Relaxed structures from a DFT study of MoO(OH)Cl2 adsorbed on Si-terminated tetragonal MoSi2(112)

They can include metastable forms and reference structures, such as a clean host or a free molecule. Learned potentials proposed many of the starting structures, and made any amorphous part.

A slab (Cl2HMo25O2Si60), relaxed in rev-vdW-DF2 with the first 48 atoms held:
90
Lattice="12.8556 0 0 -3.222 9.6417 0 0 0 25" pbc="T T F"
Si 3.178 3.18 6
Si 9.606 3.18 6
Si -0.039 6.394 6
Si 6.389 6.394 6
Si 3.172 9.608 6
Si 9.6 9.608 6
Si 5.609 2.397 6.673
Si 12.036 2.397 6.673
Si 2.392 5.611 6.673
Si 8.82 5.611 6.673
Si -0.825 8.825 6.673
Si 5.603 8.825 6.673
Mo 1.581 1.583 7.321
Mo 8.009 1.583 7.321
Mo 4.793 4.797 7.321
Mo 11.22 4.797 7.321
Mo 1.576 8.011 7.321
Mo 8.004 8.011 7.321
Si 3.982 0.769 7.968
Si 10.41 0.769 7.968
Si 0.765 3.983 7.968
Si 7.193 3.983 7.968
Si 3.977 7.197 7.968
Si 10.404 7.197 7.968
Si 3.196 3.199 8.641
Si 9.624 3.199 8.641
Si -0.02 6.413 8.641
Si 6.407 6.413 8.641
Si 3.191 9.627 8.641
Si 9.619 9.627 8.641
Mo 5.597 2.385 9.289
Mo 12.024 2.385 9.289
Mo 2.38 5.599 9.289
Mo 8.808 5.599 9.289
Mo -0.836 8.813 9.289
Mo 5.591 8.813 9.289
Si 1.57 1.571 9.937
Si 7.997 1.571 9.937
Si 4.781 4.785 9.937
Si 11.209 4.785 9.937
Si 1.564 7.999 9.937
Si 7.992 7.999 9.937
Si 4 0.787 10.609
Si 10.428 0.787 10.609
Si 0.784 4.001 10.609
Si 7.212 4.001 10.609
Si 3.995 7.215 10.609
Si 10.423 7.215 10.609
Mo 3.174 3.196 11.28
Mo 9.616 3.183 11.256
Mo -0.026 6.385 11.283
Mo 6.406 6.401 11.265
Mo 3.181 9.617 11.26
Mo 9.615 9.624 11.289
Si 5.613 2.406 11.843
Si 12.008 2.416 11.846
Si 8.824 5.601 11.838
Si -0.824 8.817 11.844
Si 5.598 8.825 11.846
Si 2.368 5.624 11.856
Si 11.216 4.777 12.573
Si 1.6 1.576 12.698
Si 8.023 1.574 12.728
Si 4.801 4.787 12.723
Si 1.601 8.001 12.703
Si 8.01 7.962 12.715
Mo 4.029 0.834 13.164
Mo 10.445 0.783 13.161
Mo 7.221 4.025 13.174
Mo 0.773 4.083 13.248
Mo -2.366 7.168 13.168
Mo 4.015 7.242 13.17
Si 9.634 3.144 13.9
Si 3.218 3.157 13.873
Si 6.41 6.377 13.859
Si 9.651 9.402 13.893
Si 3.212 9.576 13.856
Si -0.487 1.988 14.243
Si 5.861 2.298 14.319
Si 2.66 5.516 14.319
Si 0.047 6.41 14.273
Si -0.525 8.731 14.264
Si 5.789 8.771 14.329
Si 8.912 5.54 14.384
O -0.102 3.348 15.103
Mo 11.195 4.765 15.143
O -0.012 6.039 16.04
Cl 9.289 6.183 16.441
H -0.313 6.746 16.642
Cl 10.739 3.495 17.119

A slab (Cl2HMo25O2Si60), relaxed in rev-vdW-DF2 with the first 48 atoms held:
90
Lattice="12.8556 0 0 -3.222 9.6417 0 0 0 25" pbc="T T F"
Si 3.178 3.18 6
Si 9.606 3.18 6
Si -0.039 6.394 6
Si 6.389 6.394 6
Si 3.172 9.608 6
Si 9.6 9.608 6
Si 5.609 2.397 6.673
Si 12.036 2.397 6.673
Si 2.392 5.611 6.673
Si 8.82 5.611 6.673
Si -0.825 8.825 6.673
Si 5.603 8.825 6.673
Mo 1.581 1.583 7.321
Mo 8.009 1.583 7.321
Mo 4.793 4.797 7.321
Mo 11.22 4.797 7.321
Mo 1.576 8.011 7.321
Mo 8.004 8.011 7.321
Si 3.982 0.769 7.968
Si 10.41 0.769 7.968
Si 0.765 3.983 7.968
Si 7.193 3.983 7.968
Si 3.977 7.197 7.968
Si 10.404 7.197 7.968
Si 3.196 3.199 8.641
Si 9.624 3.199 8.641
Si -0.02 6.413 8.641
Si 6.407 6.413 8.641
Si 3.191 9.627 8.641
Si 9.619 9.627 8.641
Mo 5.597 2.385 9.289
Mo 12.024 2.385 9.289
Mo 2.38 5.599 9.289
Mo 8.808 5.599 9.289
Mo -0.836 8.813 9.289
Mo 5.591 8.813 9.289
Si 1.57 1.571 9.937
Si 7.997 1.571 9.937
Si 4.781 4.785 9.937
Si 11.209 4.785 9.937
Si 1.564 7.999 9.937
Si 7.992 7.999 9.937
Si 4 0.787 10.609
Si 10.428 0.787 10.609
Si 0.784 4.001 10.609
Si 7.212 4.001 10.609
Si 3.995 7.215 10.609
Si 10.423 7.215 10.609
Mo 3.191 3.192 11.299
Mo 9.616 3.182 11.284
Mo -0.032 6.416 11.277
Mo 6.402 6.4 11.268
Mo 3.187 9.614 11.274
Mo 9.617 9.617 11.255
Si 12.04 2.394 11.843
Si 8.817 5.615 11.843
Si 5.574 2.41 11.894
Si 2.388 5.622 11.871
Si -0.82 8.814 11.85
Si 5.598 8.826 11.851
Si 8.074 1.536 12.644
Si 1.574 1.611 12.557
Si 4.82 4.819 12.715
Si 11.23 4.776 12.734
Si 1.549 8.01 12.686
Si 8.031 7.984 12.706
Mo 3.991 0.771 13.184
Mo 10.487 0.799 13.183
Mo 0.762 4.001 13.158
Mo 7.244 4.028 13.173
Mo -2.396 7.219 13.178
Mo 4.018 7.255 13.166
Si -3.182 9.607 13.83
Si 9.637 3.136 13.884
Si 3.089 3.491 13.917
Si 6.434 6.336 13.881
Si -0.019 6.375 13.885
Si 3.125 9.465 13.911
Si 6.241 2.104 14.315
Si 9.086 5.498 14.309
Si 5.924 8.666 14.312
Si -0.712 2.405 14.429
Si 2.387 5.778 14.399
Si -0.843 8.825 14.49
O 3.721 2.151 14.765
Mo 1.684 1.641 15.087
O -0.403 1.963 16.076
H 11.96 1.184 16.401
Cl -0.818 9.185 16.647
Cl 2.09 3.253 16.854

A slab (Cl2HMo25O2Si60), relaxed in rev-vdW-DF2 with the first 48 atoms held:
90
Lattice="12.8556 0 0 -3.222 9.6417 0 0 0 25" pbc="T T F"
Si 3.178 3.18 6
Si 9.606 3.18 6
Si -0.039 6.394 6
Si 6.389 6.394 6
Si 3.172 9.608 6
Si 9.6 9.608 6
Si 5.609 2.397 6.673
Si 12.036 2.397 6.673
Si 2.392 5.611 6.673
Si 8.82 5.611 6.673
Si -0.825 8.825 6.673
Si 5.603 8.825 6.673
Mo 1.581 1.583 7.321
Mo 8.009 1.583 7.321
Mo 4.793 4.797 7.321
Mo 11.22 4.797 7.321
Mo 1.576 8.011 7.321
Mo 8.004 8.011 7.321
Si 3.982 0.769 7.968
Si 10.41 0.769 7.968
Si 0.765 3.983 7.968
Si 7.193 3.983 7.968
Si 3.977 7.197 7.968
Si 10.404 7.197 7.968
Si 3.196 3.199 8.641
Si 9.624 3.199 8.641
Si -0.02 6.413 8.641
Si 6.407 6.413 8.641
Si 3.191 9.627 8.641
Si 9.619 9.627 8.641
Mo 5.597 2.385 9.289
Mo 12.024 2.385 9.289
Mo 2.38 5.599 9.289
Mo 8.808 5.599 9.289
Mo -0.836 8.813 9.289
Mo 5.591 8.813 9.289
Si 1.57 1.571 9.937
Si 7.997 1.571 9.937
Si 4.781 4.785 9.937
Si 11.209 4.785 9.937
Si 1.564 7.999 9.937
Si 7.992 7.999 9.937
Si 4 0.787 10.609
Si 10.428 0.787 10.609
Si 0.784 4.001 10.609
Si 7.212 4.001 10.609
Si 3.995 7.215 10.609
Si 10.423 7.215 10.609
Mo 3.187 3.188 11.265
Mo 9.618 3.195 11.272
Mo -0.026 6.397 11.258
Mo 6.41 6.419 11.302
Mo 3.183 9.62 11.262
Mo 9.613 9.616 11.261
Si 5.606 2.394 11.843
Si 12.038 2.403 11.845
Si 8.823 5.616 11.833
Si -0.82 8.828 11.843
Si 2.384 5.614 11.852
Si 5.608 8.826 11.86
Si 1.585 1.572 12.717
Si 8.014 1.579 12.733
Si 4.779 4.771 12.718
Si 11.23 4.787 12.733
Si 1.57 7.994 12.746
Si 8.031 8.021 12.691
Mo 10.442 7.217 13.146
Mo 4.018 0.806 13.177
Mo 10.443 0.8 13.15
Mo 0.801 4.015 13.177
Mo 7.23 4.021 13.159
Mo 4.003 7.225 13.159
Si 3.18 9.6 13.838
Si 3.193 3.161 13.872
Si 9.633 3.16 13.878
Si 6.349 6.321 13.879
Si -0.016 6.379 13.861
Si 9.618 9.567 13.869
Si -0.67 2.314 14.306
Si 5.725 2.41 14.315
Si 2.558 5.559 14.332
Si -0.729 8.79 14.312
Si 8.968 5.54 14.362
Si 5.606 8.925 14.42
O 8.484 5.988 16.007
Mo 6.93 7.507 16.138
H 9.216 6.351 16.556
Cl 5.542 9.544 16.628
O 5.832 6.564 16.973
Cl 8.693 8.59 17.276

A slab (Cl2HMo25O2Si60, net moment 1 μB), relaxed in rev-vdW-DF2 with the first 48 atoms held:
90
Lattice="12.8556 0 0 -3.222 9.6417 0 0 0 25" pbc="T T F"
Si 3.178 3.18 6
Si 9.606 3.18 6
Si -0.039 6.394 6
Si 6.389 6.394 6
Si 3.172 9.608 6
Si 9.6 9.608 6
Si 5.609 2.397 6.673
Si 12.036 2.397 6.673
Si 2.392 5.611 6.673
Si 8.82 5.611 6.673
Si -0.825 8.825 6.673
Si 5.603 8.825 6.673
Mo 1.581 1.583 7.321
Mo 8.009 1.583 7.321
Mo 4.793 4.797 7.321
Mo 11.22 4.797 7.321
Mo 1.576 8.011 7.321
Mo 8.004 8.011 7.321
Si 3.982 0.769 7.968
Si 10.41 0.769 7.968
Si 0.765 3.983 7.968
Si 7.193 3.983 7.968
Si 3.977 7.197 7.968
Si 10.404 7.197 7.968
Si 3.196 3.199 8.641
Si 9.624 3.199 8.641
Si -0.02 6.413 8.641
Si 6.407 6.413 8.641
Si 3.191 9.627 8.641
Si 9.619 9.627 8.641
Mo 5.597 2.385 9.289
Mo 12.024 2.385 9.289
Mo 2.38 5.599 9.289
Mo 8.808 5.599 9.289
Mo -0.836 8.813 9.289
Mo 5.591 8.813 9.289
Si 1.57 1.571 9.937
Si 7.997 1.571 9.937
Si 4.781 4.785 9.937
Si 11.209 4.785 9.937
Si 1.564 7.999 9.937
Si 7.992 7.999 9.937
Si 4 0.787 10.609
Si 10.428 0.787 10.609
Si 0.784 4.001 10.609
Si 7.212 4.001 10.609
Si 3.995 7.215 10.609
Si 10.423 7.215 10.609
Mo 3.192 3.186 11.259
Mo 9.622 3.171 11.274
Mo -0.031 6.402 11.265
Mo 6.402 6.415 11.273
Mo 3.18 9.617 11.263
Mo 9.605 9.621 11.276
Si 5.604 2.407 11.849
Si 2.395 5.62 11.841
Si 5.592 8.832 11.849
Si 12.031 2.404 11.896
Si 8.827 5.608 11.857
Si -0.827 8.823 11.852
Si 1.624 1.587 12.645
Si 7.997 1.569 12.713
Si 4.796 4.784 12.737
Si 11.237 4.759 12.743
Si 1.579 7.99 12.725
Si 8.024 7.989 12.699
Mo 4.017 0.809 13.174
Mo 0.827 4.018 13.154
Mo 7.231 4.024 13.164
Mo -2.406 7.23 13.172
Mo 4.002 7.237 13.16
Mo 10.445 0.798 13.274
Si 3.215 3.151 13.866
Si 9.604 3.166 13.875
Si -0.004 6.328 13.872
Si 6.439 6.359 13.861
Si -3.176 9.553 13.867
Si 3.212 9.586 13.853
Si 5.808 2.321 14.333
Si 2.594 5.532 14.302
Si -0.559 8.681 14.329
Si 9.051 5.507 14.353
Si 5.785 8.626 14.41
Si -0.269 2.258 14.529
Mo 10.512 0.932 15.775
O 11.99 2.195 16.07
O 5.781 8.967 16.116
H 4.946 9.33 16.48
Cl 8.672 8.901 16.634
Cl 8.826 2.202 16.765

A slab (Cl2HMo25O2Si60, net moment 0.9 μB), relaxed in rev-vdW-DF2 with the first 48 atoms held:
90
Lattice="12.8556 0 0 -3.222 9.6417 0 0 0 25" pbc="T T F"
Si 3.178 3.18 6
Si 9.606 3.18 6
Si -0.039 6.394 6
Si 6.389 6.394 6
Si 3.172 9.608 6
Si 9.6 9.608 6
Si 5.609 2.397 6.673
Si 12.036 2.397 6.673
Si 2.392 5.611 6.673
Si 8.82 5.611 6.673
Si -0.825 8.825 6.673
Si 5.603 8.825 6.673
Mo 1.581 1.583 7.321
Mo 8.009 1.583 7.321
Mo 4.793 4.797 7.321
Mo 11.22 4.797 7.321
Mo 1.576 8.011 7.321
Mo 8.004 8.011 7.321
Si 3.982 0.769 7.968
Si 10.41 0.769 7.968
Si 0.765 3.983 7.968
Si 7.193 3.983 7.968
Si 3.977 7.197 7.968
Si 10.404 7.197 7.968
Si 3.196 3.199 8.641
Si 9.624 3.199 8.641
Si -0.02 6.413 8.641
Si 6.407 6.413 8.641
Si 3.191 9.627 8.641
Si 9.619 9.627 8.641
Mo 5.597 2.385 9.289
Mo 12.024 2.385 9.289
Mo 2.38 5.599 9.289
Mo 8.808 5.599 9.289
Mo -0.836 8.813 9.289
Mo 5.591 8.813 9.289
Si 1.57 1.571 9.937
Si 7.997 1.571 9.937
Si 4.781 4.785 9.937
Si 11.209 4.785 9.937
Si 1.564 7.999 9.937
Si 7.992 7.999 9.937
Si 4 0.787 10.609
Si 10.428 0.787 10.609
Si 0.784 4.001 10.609
Si 7.212 4.001 10.609
Si 3.995 7.215 10.609
Si 10.423 7.215 10.609
Mo 3.185 3.186 11.261
Mo 9.608 3.191 11.282
Mo -0.023 6.398 11.255
Mo 6.407 6.387 11.279
Mo 3.185 9.626 11.264
Mo 9.608 9.615 11.27
Si 2.385 5.618 11.848
Si -0.819 8.83 11.842
Si 5.595 2.399 11.864
Si 12.014 2.393 11.869
Si 8.803 5.626 11.857
Si 5.616 8.822 11.865
Si -1.556 4.792 12.59
Si 1.585 1.564 12.717
Si 8.025 1.577 12.669
Si 4.782 4.774 12.695
Si 1.582 7.987 12.743
Si 8.027 7.978 12.746
Mo -2.385 7.227 13.143
Mo 4.011 0.801 13.162
Mo 10.451 0.804 13.184
Mo 0.802 4.018 13.18
Mo 4.024 7.226 13.159
Mo 7.215 4.031 13.28
Si 3.24 9.533 13.83
Si 3.224 3.128 13.862
Si 0.009 6.357 13.862
Si 6.397 6.391 13.892
Si 9.639 9.539 13.874
Si 9.524 2.932 14.23
Si -0.558 2.252 14.338
Si 9.413 5.314 14.306
Si 2.664 5.469 14.328
Si -0.624 8.735 14.305
Si 5.843 8.71 14.372
Si 5.805 2.099 14.454
Mo 7.122 4.048 15.725
O 8.806 2.68 15.886
O 6.023 2.471 16.055
H 9.42 2.889 16.619
Cl 5.383 5.352 16.594
Cl 8.812 5.611 16.594

A slab (Cl2HMo25O2Si60), relaxed in rev-vdW-DF2 with the first 48 atoms held:
90
Lattice="12.8556 0 0 -3.222 9.6417 0 0 0 25" pbc="T T F"
Si 3.178 3.18 6
Si 9.606 3.18 6
Si -0.039 6.394 6
Si 6.389 6.394 6
Si 3.172 9.608 6
Si 9.6 9.608 6
Si 5.609 2.397 6.673
Si 12.036 2.397 6.673
Si 2.392 5.611 6.673
Si 8.82 5.611 6.673
Si -0.825 8.825 6.673
Si 5.603 8.825 6.673
Mo 1.581 1.583 7.321
Mo 8.009 1.583 7.321
Mo 4.793 4.797 7.321
Mo 11.22 4.797 7.321
Mo 1.576 8.011 7.321
Mo 8.004 8.011 7.321
Si 3.982 0.769 7.968
Si 10.41 0.769 7.968
Si 0.765 3.983 7.968
Si 7.193 3.983 7.968
Si 3.977 7.197 7.968
Si 10.404 7.197 7.968
Si 3.196 3.199 8.641
Si 9.624 3.199 8.641
Si -0.02 6.413 8.641
Si 6.407 6.413 8.641
Si 3.191 9.627 8.641
Si 9.619 9.627 8.641
Mo 5.597 2.385 9.289
Mo 12.024 2.385 9.289
Mo 2.38 5.599 9.289
Mo 8.808 5.599 9.289
Mo -0.836 8.813 9.289
Mo 5.591 8.813 9.289
Si 1.57 1.571 9.937
Si 7.997 1.571 9.937
Si 4.781 4.785 9.937
Si 11.209 4.785 9.937
Si 1.564 7.999 9.937
Si 7.992 7.999 9.937
Si 4 0.787 10.609
Si 10.428 0.787 10.609
Si 0.784 4.001 10.609
Si 7.212 4.001 10.609
Si 3.995 7.215 10.609
Si 10.423 7.215 10.609
Mo 3.191 3.192 11.297
Mo 9.616 3.184 11.284
Mo -0.032 6.415 11.275
Mo 6.402 6.4 11.268
Mo 3.186 9.614 11.275
Mo 9.617 9.617 11.253
Si 12.039 2.394 11.846
Si 8.817 5.615 11.844
Si -0.819 8.813 11.85
Si 5.574 2.41 11.895
Si 2.388 5.623 11.87
Si 5.597 8.828 11.852
Si 8.074 1.538 12.644
Si 1.573 1.606 12.552
Si 4.826 4.822 12.711
Si 11.23 4.777 12.73
Si 1.548 8.011 12.687
Si 8.028 7.984 12.706
Mo 3.991 0.774 13.191
Mo 10.484 0.8 13.176
Mo 0.763 3.996 13.164
Mo 7.245 4.029 13.172
Mo -2.398 7.218 13.176
Mo 4.018 7.255 13.165
Si -3.192 9.604 13.831
Si 9.641 3.135 13.886
Si 3.094 3.497 13.894
Si 6.434 6.338 13.883
Si -0.02 6.373 13.881
Si 3.123 9.463 13.914
Si 6.249 2.103 14.314
Si 9.083 5.501 14.311
Si 5.925 8.67 14.313
Si -0.711 2.386 14.445
Si 2.382 5.785 14.393
Si -0.848 8.821 14.485
O 3.689 2.169 14.779
Mo 1.677 1.61 15.073
O -0.417 1.858 16.07
Cl -0.827 9.165 16.639
H -0.115 2.539 16.723
Cl 1.978 3.171 16.957
